Relaxed point defects in Si2Se (Cmcm)

Each is one defect in a periodic cell, named by the atoms that it adds and removes. Nearby atoms may have rearranged, and its site needn't be the most stable one. Unless it was free, the lattice is the bulk crystal's, which may come from another functional.

One interstitial Br atom (BrSe18Si36, charge -1), loosely relaxed in r2SCAN+rVV10:
55
Lattice="0 0 10.8172 -5.8629 -9.7253 0 5.8629 -9.7253 0" pbc="T T T"
Se 0.903 -12.924 0.728
Se 1.145 -3.245 0.749
Si 0.014 -18.811 0.893
Si 1.94 -9.094 0.897
Si -1.954 -9.027 0.899
Si 3.907 -7.801 0.887
Si -3.922 -7.721 0.9
Si 0.016 -7.728 0.888
Se -1.923 -3.535 0.908
Br -1.912 -13.365 1.688
Si -0.077 -11.891 2.628
Si -3.868 -11.836 2.639
Se 1.921 -15.97 2.696
Si 3.903 -11.775 2.711
Si 1.891 -10.524 2.716
Si -1.959 -10.441 2.714
Se 0.011 -6.258 2.69
Si 0.03 -0.77 2.725
Se -1.969 -16.167 2.751
Si -0.015 -18.78 4.523
Se 0.037 -13.278 4.516
Si 1.929 -9.074 4.512
Si -1.976 -8.998 4.513
Si -3.941 -7.697 4.514
Si -0.001 -7.71 4.506
Se -1.95 -3.535 4.506
Se 1.931 -3.529 4.494
Si 3.884 -7.798 4.587
Se 1.96 -15.964 6.318
Se -1.959 -15.907 6.262
Si -3.921 -11.807 6.281
Si -0.001 -11.814 6.286
Si 3.902 -11.809 6.312
Si -1.959 -10.483 6.285
Si 1.944 -10.486 6.324
Se -0.006 -6.247 6.309
Si -0.003 -0.758 6.323
Si -0.031 -18.693 8.069
Se -0.051 -13.266 8.078
Si -1.94 -9.068 8.113
Si 2.019 -8.963 8.063
Si -3.889 -7.723 8.105
Si 0.011 -7.722 8.101
Si 3.925 -7.603 8.078
Se -1.965 -3.556 8.112
Se 1.97 -3.544 8.076
Si -3.951 -11.742 9.807
Si 0.06 -11.735 9.795
Si 1.984 -10.422 9.829
Si -0.011 -0.703 9.835
Se 1.965 -15.991 9.909
Si 3.914 -11.795 9.898
Si -1.943 -10.504 9.94
Se 0.015 -6.261 9.905
Se -1.937 -15.962 9.961

One interstitial Br atom (BrSe18Si36, charge +1), relaxed in r2SCAN+rVV10:
55
Lattice="0 0 10.8172 -5.8629 -9.7253 0 5.8629 -9.7253 0" pbc="T T T"
Si 0.017 -18.709 0.901
Se 0.002 -13.16 0.904
Se -3.365 -13.064 0.905
Se 3.389 -13.057 0.898
Si -1.937 -8.962 0.9
Si 1.969 -8.963 0.904
Si -3.896 -7.653 0.897
Si 0.016 -7.656 0.901
Si 3.929 -7.655 0.909
Br 0.017 -3.724 0.902
Se -1.93 -15.926 2.712
Se 1.953 -15.928 2.704
Si 0.014 -11.724 2.732
Si -1.893 -10.346 2.74
Si 1.919 -10.345 2.744
Si 0.015 -0.733 2.674
Si -3.807 -11.671 2.79
Si 3.838 -11.668 2.783
Se -0.001 -6.252 2.751
Si 0.009 -18.738 4.498
Se 0.022 -13.217 4.497
Si -3.911 -7.657 4.513
Si 3.925 -7.66 4.516
Se -1.932 -3.496 4.487
Se 1.996 -3.494 4.498
Si -1.944 -8.952 4.561
Si 1.95 -8.944 4.56
Si 0.002 -7.647 4.578
Se -1.898 -15.919 6.311
Se 1.929 -15.917 6.308
Si -3.891 -11.769 6.319
Si 0.016 -11.761 6.308
Si 3.923 -11.769 6.302
Si -1.944 -10.447 6.315
Si 1.977 -10.448 6.307
Se 0.017 -6.119 6.311
Si 0.016 -0.721 6.311
Si 0.032 -7.646 8.045
Si 0.026 -18.738 8.124
Se 0.007 -13.213 8.121
Si 1.976 -8.954 8.062
Si -1.919 -8.942 8.062
Si -3.894 -7.656 8.104
Si 3.944 -7.66 8.107
Se -1.961 -3.494 8.124
Se 1.964 -3.497 8.132
Si -3.802 -11.669 9.837
Si 3.842 -11.672 9.833
Se -1.916 -15.933 9.918
Se 1.966 -15.925 9.911
Si 0.019 -11.726 9.891
Si -1.884 -10.344 9.876
Si 1.927 -10.349 9.883
Se 0.037 -6.249 9.87
Si 0.021 -0.734 9.947

One interstitial Br atom (BrSe18Si36, atomic moments summing to 0.7 μB), loosely relaxed in r2SCAN+rVV10:
55
Lattice="0 0 10.8172 -5.8629 -9.7253 0 5.8629 -9.7253 0" pbc="T T T"
Se 0.919 -13.081 0.753
Se 1.099 -3.332 0.787
Si 0.008 -18.778 0.898
Si -1.951 -9.055 0.896
Si 1.947 -9.06 0.9
Si 3.909 -7.759 0.899
Si -3.906 -7.728 0.89
Si 0.003 -7.729 0.883
Se -1.981 -3.418 0.882
Br -1.883 -13.392 1.572
Si -0.034 -11.885 2.646
Se 1.943 -15.989 2.692
Si -3.923 -11.826 2.662
Si -1.963 -10.479 2.703
Si 1.889 -10.472 2.728
Se -0.007 -6.267 2.687
Si 0.018 -0.719 2.737
Se -1.972 -16.132 2.768
Si 3.893 -11.697 2.757
Si -0.01 -18.751 4.544
Se 0.052 -13.3 4.497
Si -1.976 -9.031 4.507
Si 1.911 -9.046 4.534
Si -3.922 -7.7 4.521
Si -0.026 -7.703 4.515
Se 1.938 -3.559 4.475
Se -1.942 -3.523 4.481
Si 3.878 -7.782 4.592
Se 1.995 -15.968 6.323
Se -1.964 -15.908 6.277
Si -3.92 -11.828 6.273
Si 0.005 -11.827 6.279
Si 3.906 -11.799 6.294
Si -1.957 -10.508 6.286
Si 1.942 -10.49 6.321
Se -0.047 -6.244 6.318
Si 0.007 -0.763 6.318
Si 1.996 -8.947 8.046
Si -0.009 -18.685 8.054
Se -0.022 -13.283 8.079
Si -1.937 -9.118 8.131
Si -3.867 -7.732 8.103
Si -0.012 -7.725 8.103
Si 3.927 -7.613 8.084
Se 1.95 -3.563 8.08
Se -1.965 -3.521 8.113
Si -3.987 -11.783 9.826
Si 0.115 -11.774 9.814
Si 3.921 -11.705 9.834
Si 1.982 -10.377 9.826
Si 0.007 -0.663 9.838
Se 1.986 -15.998 9.903
Se 0.002 -6.264 9.903
Se -1.933 -15.957 9.951
Si -1.938 -10.57 9.965
